Relaxed structures: amorphous P5Se82Te13

A learned potential made each cell by melting and quenching, and DFT then relaxed it at 0 K.

A cell of the glass, with its volume free (P4Se80Te13), relaxed in r2SCAN+rVV10:
97
Lattice="14.4134 0 0 0 14.4134 0 0 0 14.4134" pbc="T T T"
P 11.71 8.223 0.124
Te 7.749 8.755 0.136
Se 13.634 9.226 0.158
Se 12.37 14.262 0.26
Se 1.904 7.439 0.355
Se 11.647 2.077 0.631
Se 3.99 6.386 0.697
Se 10.288 13.263 0.745
Se 2.345 2.572 0.763
Se 12.125 6.084 0.813
Se 9.992 5.127 0.885
Se 10.317 9.253 1.468
Se 7.8 2.173 1.778
Se 13.252 2.941 1.969
Se 3.546 10.628 2.09
Te 7.131 12.094 2.309
Te 1.921 12.519 2.273
Se 6.838 9.505 2.386
Se 3.137 5.204 2.559
Te 1.757 8.749 2.58
Se 4.366 0.818 2.657
Se 5.687 2.754 2.668
Se 9.398 5.323 3.173
Se 7.189 6.254 3.236
Se 13.622 7.109 3.626
Se 13.206 14.099 3.557
Se 9.106 2.446 3.692
Se 3.284 7.107 3.941
Se 13.468 10.434 4.13
Se 9.466 0.048 4.202
Se 0.583 0.944 4.366
Se 12.253 3.687 4.394
Se 14.26 4.998 4.373
Se 5.039 13.86 4.458
Te 10.968 10.73 4.667
Se 7.536 7.487 5.172
Te 11.595 0.574 5.414
Se 14.09 8.632 5.451
Se 5.179 9.829 5.483
Se 3.133 11.119 5.711
Se 7.841 12.25 6.106
Te 3.765 0.827 6.281
Se 3.183 4.918 6.428
Te 0.981 14.053 6.596
Se 6.232 1.933 6.711
P 11.791 4.054 6.796
Se 11.457 6.162 6.803
Se 6.849 5.943 6.866
Se 11.691 11.174 7.072
Se 10.143 2.741 7.184
Se 6.618 10.42 7.173
Se 3.211 7.039 7.377
Se 2.273 10.492 7.738
Se 13.777 3.57 7.893
Te 9.288 13.003 8.023
Se 5.475 7.248 8.237
Se 3.311 3.49 8.293
Se 10.696 9.399 8.324
Se 4.445 13.608 8.275
Se 5.625 3.094 8.667
Te 13.615 1.29 9.038
Se 12.383 7.92 8.98
Se 2.49 12.634 8.971
Se 7.606 0.097 9.286
Se 8.213 7.864 9.548
Se 13.956 11.398 9.543
Se 1.157 6.604 10.037
Se 9.693 2.853 10.473
Se 4.056 9.051 10.473
Se 14.243 4.721 10.803
Se 6.319 11.34 10.797
Te 12.954 9.45 11.112
Se 13.263 13.002 11.113
Se 10.294 5.01 11.23
Se 10.883 12.865 11.228
Te 7.905 6 11.261
Se 7.905 9.618 11.263
Se 7.62 13.253 11.285
Se 12.793 2.061 11.474
Se 3.055 2.606 11.527
Se 4.457 4.487 11.658
P 5.548 8.146 11.707
Se 0.625 8.081 11.757
Se 3.647 12.998 12.129
Se 10.821 8.002 12.524
Se 9.1 1.889 12.557
Se 0.198 1.161 12.695
Se 6.769 1.858 12.755
Se 2.293 11.219 12.956
Se 0.411 4.789 13.084
P 1.593 2.886 13.233
Te 10.48 11.448 13.354
Se 5.873 3.934 13.47
Se 5.195 8.977 13.716
Se 4.561 13.876 14.072
Se 0.783 12.329 14.304
Se 6.733 12.87 14.383

A cell of the glass, with its volume free (P6Se83Te13), relaxed in r2SCAN+rVV10:
102
Lattice="14.8787 0 0 0 14.8787 0 0 0 14.8787" pbc="T T T"
Se 1.297 0.598 0.029
Se 14.728 13.655 0.048
Se 9.457 10.888 0.114
Se 8.804 4.887 0.188
Se 5.597 10.572 0.171
Te 3.332 11.392 0.67
P 11.274 9.64 0.846
Se 4.649 6.232 0.946
Se 0.96 7.104 1.037
Se 12.888 14.822 1.134
Te 12.519 5.817 1.161
Se 9.689 12.887 1.359
Se 10.417 4.358 1.767
Se 2.178 0.732 2.231
Se 0.965 9.221 2.173
P 3.363 5.254 2.496
Se 7.761 9.133 2.584
Te 6.616 11.423 2.707
Se 0.501 3.839 3.091
P 4.348 8.527 3.195
Se 4.965 3.805 3.29
Te 12.542 12.288 3.251
Se 0.359 1.444 3.47
Se 0.198 12.502 3.55
Se 13.266 4.658 3.569
Se 12.797 8.435 3.782
Se 5.766 14.712 3.796
Se 6.358 7.833 4.008
Se 3.223 6.838 4.218
Se 0.225 8.34 4.21
Se 9.211 2.602 4.616
Se 3.686 10.233 4.588
Te 10.314 6.497 4.719
Se 7.901 14.422 4.7
Se 11.994 10.364 4.851
Te 8.265 11.889 4.973
Te 8.15 4.848 5.132
Se 3.768 3.527 5.29
Se 10.992 0.071 5.649
Se 0.606 13.603 5.579
Se 4.163 14.531 5.55
Se 0.386 5.172 6.348
P 10.146 1.959 6.62
Se 11.937 3.366 6.584
Se 4.655 5.276 6.711
Se 3.546 9.188 6.71
Se 10.776 7.753 6.913
Se 4.916 1.239 7.136
Se 1.064 11.886 7.11
Se 0.235 1.503 7.47
Se 14.458 7.038 7.546
Se 5.696 9.444 7.528
Te 10.755 13.282 7.667
Te 1.572 3.586 7.992
Se 13.843 11.307 7.961
Se 12.283 6.682 8.364
Se 8.905 5.144 8.473
Se 8.459 13.967 8.51
Se 5.54 11.576 8.614
Se 7.382 3.405 8.794
Se 5.201 4.324 8.782
Se 12.316 3.274 8.875
Se 5.252 0.095 9.151
Se 13.523 1.261 9.178
Se 8.9 9.296 9.197
Se 2.438 7.325 9.272
Se 10.84 10.753 9.538
Se 2.861 0.111 9.566
Se 3.637 11.225 9.911
Se 13.522 12.67 9.88
Te 0.896 9.153 10.243
P 4.491 7.596 10.274
Se 9.512 6.098 10.585
Te 8.901 0.389 10.672
Se 7.38 9.957 10.81
Se 14.459 4.702 11.488
Se 2.545 0.291 11.821
Te 4.226 9.606 11.828
Se 10.691 11.266 11.829
Se 14.326 11.523 11.75
Se 3.017 2.682 11.907
Se 10.732 4.559 11.861
Se 4.122 5.969 11.866
Se 13.55 6.711 12.209
Se 6.367 5.508 12.378
P 12.567 10.058 12.391
Se 8.229 13.525 12.384
Se 0.523 8.156 12.544
Se 8.412 8.782 12.647
Se 5.896 13.709 12.704
Se 9.141 3.461 13.209
Se 2.48 12.085 13.385
Se 0.082 3.65 13.576
Se 6.812 7.44 13.687
Se 3.51 3.036 14.153
Se 2.75 6.935 14.43
Te 5.916 2.276 14.51
Se 12.961 10.697 14.543
Se 10.773 7.769 14.61
Se 12.935 3.601 14.652
Se 10.899 14.378 14.859
Se 5.703 14.653 14.851

A cell of the glass, with its volume free (P4Se81Te13), relaxed in r2SCAN+rVV10:
98
Lattice="14.4718 0 0 0 14.4718 0 0 0 14.4718" pbc="T T T"
Se 0.448 13.002 0.197
Te 13.305 10.963 0.509
Te 0.713 6.715 0.658
Se 10.89 8.63 0.655
Se 7.699 12.362 0.829
Se 4.21 4.003 1.161
Se 7.13 8.749 1.349
Se 11.99 6.693 1.445
Te 0.782 2.534 1.74
Te 9.929 13.215 1.767
Se 3.124 12.876 1.968
Se 13.063 1.357 2.176
Se 1.303 9.158 2.167
Se 9.884 5.836 2.337
Se 7.033 2.228 2.764
Se 10.25 9.392 2.85
Se 12.778 11.978 2.864
Se 4.768 2.868 3.155
Se 0.039 5.619 3.413
Se 3.237 8.677 3.379
Se 11.55 2.548 3.534
Se 4.764 13.356 3.594
Se 5.841 11.217 3.732
Te 3.509 6.114 3.761
P 9.379 7.451 3.779
Se 2.009 1.078 3.864
Se 6.023 6.629 4.013
Te 13.697 7.938 3.959
Se 0.455 11.986 3.976
Se 8.241 3.335 4.411
Te 8.608 12.741 4.575
Se 0.366 14.081 4.906
Se 1.138 2.898 5.17
Se 10.982 6.991 5.393
Se 10.966 13.201 5.518
Se 9.164 10.246 5.651
Se 11.681 1.823 5.792
Se 5.823 10.416 5.921
Se 0.807 8.253 5.972
Se 6.715 5.768 6.091
Se 8.18 1.738 6.188
P 5.905 1.679 6.339
Se 12.748 10.427 6.42
Se 3.501 10.118 6.604
Se 5.938 13.882 6.647
Se 1.013 6.023 6.778
P 10.765 11.388 6.916
Se 12.182 3.691 7.149
Se 3.606 13.668 7.117
Se 10.052 8.181 7.172
Se 10.067 4.739 7.327
Se 1.596 2.545 7.441
Te 3.58 4.129 7.794
Se 6.664 7.437 7.763
Te 13.514 13.984 8.282
Se 5.402 2.459 8.419
Se 3.733 10.432 8.848
Se 9.407 14.184 8.792
Te 13.244 9.965 8.897
Se 7.502 11.272 9.01
Se 0.39 11.976 8.986
Se 8.714 3.934 9.082
Se 0.765 6.295 9.067
Se 4.722 7.137 9.051
Se 3.619 12.915 9.265
Se 12.916 6.25 9.571
P 8.783 12.733 10.176
Te 8.647 6.138 10.437
Se 12.334 0.213 10.458
Se 9.825 9.335 10.602
Se 7.475 9.578 10.631
Se 12.545 4.227 10.716
Se 2.904 3.086 10.981
Se 5.447 5.781 10.973
Te 6.129 0.542 11.205
Se 10.302 11.483 11.452
Se 9.686 2.089 11.733
Se 14.198 0.82 11.758
Se 3.324 5.258 11.846
Se 2.994 8.496 11.753
Se 2.949 10.781 11.993
Se 7.67 13.25 12.092
Se 7.435 2.557 12.218
Se 13.808 9.855 12.217
Te 0.528 7.724 12.386
Se 0.685 13.227 12.362
Se 9.153 5.925 12.925
Se 2.601 1.947 13.035
Se 12.451 4.865 12.97
Se 4.713 11.05 13.615
Se 10.754 1.651 13.759
Se 0.162 4.404 13.808
Se 11.116 13.808 13.94
Se 4.677 2.227 14.064
Se 7.126 5.485 14.067
Se 5.948 7.514 14.223
Se 8.229 10.285 14.35
Se 4.327 13.181 14.389

A cell of the glass, with its volume free (P6Se83Te13), relaxed in r2SCAN+rVV10:
102
Lattice="14.7967 0 0 0 14.7967 0 0 0 14.7967" pbc="T T T"
Se 8.546 6.562 0.242
Se 13.99 10.643 0.743
Se 11.024 0.916 0.876
Se 2.758 2.396 1.381
Te 7.88 9.462 1.382
Se 13.442 12.805 1.471
Se 1.299 10.475 1.824
Te 10.122 12.447 2.028
Se 12.68 1.718 2.336
Te 7.483 5.349 2.272
Te 7.757 2.617 2.366
Se 11.244 7.39 2.449
Se 3.658 13.689 2.405
Se 4.081 8.88 2.48
Se 12.95 5.832 2.595
Se 7.749 11.809 2.599
Se 4.149 1.156 2.797
Se 6.402 8.425 3.111
Se 3.415 5.507 3.26
Se 11.498 3.244 3.678
Se 0.107 6.88 3.653
Se 0.293 14.426 3.76
Se 7.872 14.493 3.762
Se 0.721 10.524 4.119
Se 11.311 11.472 4.099
Se 9.729 6.963 4.205
Se 2.278 13.256 4.248
Se 3.26 7.695 4.277
Se 13.873 8.869 4.384
Te 9.469 1.785 4.581
Se 4.022 4.087 4.976
Se 6.076 0.328 5.094
Se 5.213 11.287 5.3
Se 0.285 1.294 5.415
Se 6.342 4.153 5.462
Se 11.476 0.066 5.581
Se 7.199 9.919 5.756
Se 10.491 12.807 5.862
Se 10.556 8.43 5.951
Se 12.822 5.558 6.23
Te 5.623 13.226 6.797
Se 12.343 3.392 6.968
Se 1.221 7.084 7.122
P 11.187 6.716 7.251
P 7.764 6.758 7.422
Se 1.36 3.553 7.48
Te 14.611 14.587 7.483
Se 9.514 5.235 7.614
Se 6.203 5.113 7.657
Se 8.013 10.735 7.772
Se 8.813 0.581 7.944
Se 13.578 10.836 7.891
Se 3.527 2.724 7.972
Se 2.255 14.071 7.978
Se 4.484 9.047 8.119
Te 1.914 9.282 8.072
Se 11.545 9.909 8.61
Se 0.93 5.388 8.83
Se 6.712 0.982 8.993
Se 11.962 7.648 9.171
Se 9.727 13.647 9.206
Se 12.864 3.541 9.32
Se 3.046 0.944 9.432
Se 7.769 7.391 9.625
P 7.232 9.622 9.604
Se 14.151 12.197 9.698
Se 4.972 12.118 9.903
P 5.067 9.906 10.169
Te 10.852 2.529 10.446
Te 11.769 14.737 10.415
Se 6.714 2.757 10.519
Se 4.342 5.695 10.67
Se 8.619 10.458 11.038
Se 1.469 7.539 11.282
Te 1.465 10.994 11.344
Te 7.12 12.978 11.72
Se 13.415 9.441 11.845
Se 1.495 13.551 11.862
Se 13.284 5.789 12.004
P 2.809 5.835 12.076
Se 1.451 4.027 12.402
Se 7.439 1.742 12.521
Se 3.166 2.395 12.503
Se 11.201 8.685 12.481
P 14.463 7.591 12.705
Se 10.954 12.28 12.944
Se 5.812 0.131 13.03
Se 7.114 6.334 13.165
Se 6.404 11.202 13.503
Se 9.128 13.536 13.546
Se 11.348 1.953 13.579
Te 5.207 7.993 13.579
Se 2.749 10.312 13.636
Se 10.606 4.167 14.015
Se 1.466 13.97 14.137
Se 3.413 6.354 14.211
Se 10.827 10.194 14.217
Se 12.576 5.348 14.296
Se 4.341 11.889 14.331
Se 4.307 2.889 14.46
Se 13.987 14.377 14.566
Se 0.007 7.567 14.777

A cell of the glass, with its volume free (P6Se83Te13), relaxed in r2SCAN+rVV10:
102
Lattice="14.6855 0 0 0 14.6855 0 0 0 14.6855" pbc="T T T"
Se 6.518 9.109 0.409
Se 4.101 12.147 0.549
Se 2.788 4.89 0.595
Se 11.412 6.025 0.641
Se 1.973 7.783 0.622
Se 1.037 10.035 0.879
Se 8.664 9.588 1.211
Te 0.201 3.626 1.463
Se 6.683 14.527 1.46
Se 12.676 2.245 1.588
Se 3.207 1.458 2.046
Te 14.275 0.076 2.222
Se 11.25 7.818 2.196
P 3.518 8.456 2.193
Se 9.385 2.567 2.287
P 4.076 4.589 2.384
Se 4.964 6.696 2.509
Se 11.868 13.722 2.609
Se 7.259 3.414 2.65
P 5.001 0.64 2.841
Se 13.46 8.042 2.887
Se 12.27 11.509 3.206
Se 7.805 13.583 3.342
Se 0.847 12.675 3.37
Se 11.059 3.901 3.545
Se 8.661 10.259 3.49
Se 6.197 11.943 3.821
Se 2.009 8.478 3.931
Se 2.526 4.347 4.132
Se 4.344 13.541 4.061
Se 6.112 2.064 4.241
Se 13.806 6.217 4.353
Se 14.246 1.491 4.485
Se 8.298 8.256 4.68
Se 9.753 5.253 4.943
Se 13.878 11.92 4.85
Se 6.01 8.115 5.1
Se 2.74 10.325 5.168
Se 2.994 6.009 5.726
Se 0.668 0.321 6.086
Se 2.909 1.277 6.19
Se 14.269 7.17 6.438
Se 8.812 2.228 6.499
Se 6.721 5.448 6.46
Se 8.854 12.569 6.512
P 10.298 3.951 6.726
Te 10.964 13.855 6.837
Se 3.508 9.313 7.18
Se 5.88 9.356 7.199
Se 6.715 3.28 7.251
Te 4.957 12.548 7.272
Te 7.02 14.296 7.286
Te 11.254 9.624 7.394
Se 12.335 7.272 7.734
Te 3.761 4.707 7.8
Se 8.954 8.831 7.931
Se 3.594 0.119 8.049
Se 12.951 1.946 8.215
Se 1.529 3.619 8.418
Se 9.377 5.248 8.38
Se 13.733 13.206 9.095
Se 14.57 9.451 9.363
Se 11.418 13.365 9.357
Se 14.414 0.741 9.59
Se 0.422 5.34 9.655
Se 5.568 11.314 9.677
Te 11.002 2.041 9.887
Te 7.417 3.516 9.871
Se 3.405 7.577 9.92
Se 1.561 10.988 10.015
Se 10.866 4.562 10.181
Se 9.386 8.572 10.343
Se 7.451 12.437 10.276
Se 5.113 2.425 10.418
Se 2.071 5.987 11.125
P 13.099 9.39 11.135
Se 3.63 13.329 11.203
Se 2.53 0.643 11.449
Se 7.48 8.982 11.555
Te 3.02 9.466 11.646
Te 6.149 6.704 11.74
Se 8.673 0.399 11.92
Se 4.39 3.903 12.092
Se 13.699 7.465 12.235
Te 6.235 13.979 12.188
Se 13.969 11.19 12.277
Se 13.146 2.568 12.816
Te 11.301 6.782 12.928
Se 10.446 11.198 13.033
Se 7.795 3.444 13.058
Se 14.058 0.258 13.284
Se 4.425 7.479 13.386
Se 0.166 3.855 13.484
Se 7.817 5.746 13.558
Se 1.56 0.698 13.667
P 5.637 3.205 13.912
Se 9.712 0.122 13.991
Se 5.101 1.056 13.958
Se 12.543 10.762 14.092
Se 5.861 11.172 14.063
Se 2.111 11.494 14.093
Se 9.287 12.534 14.524
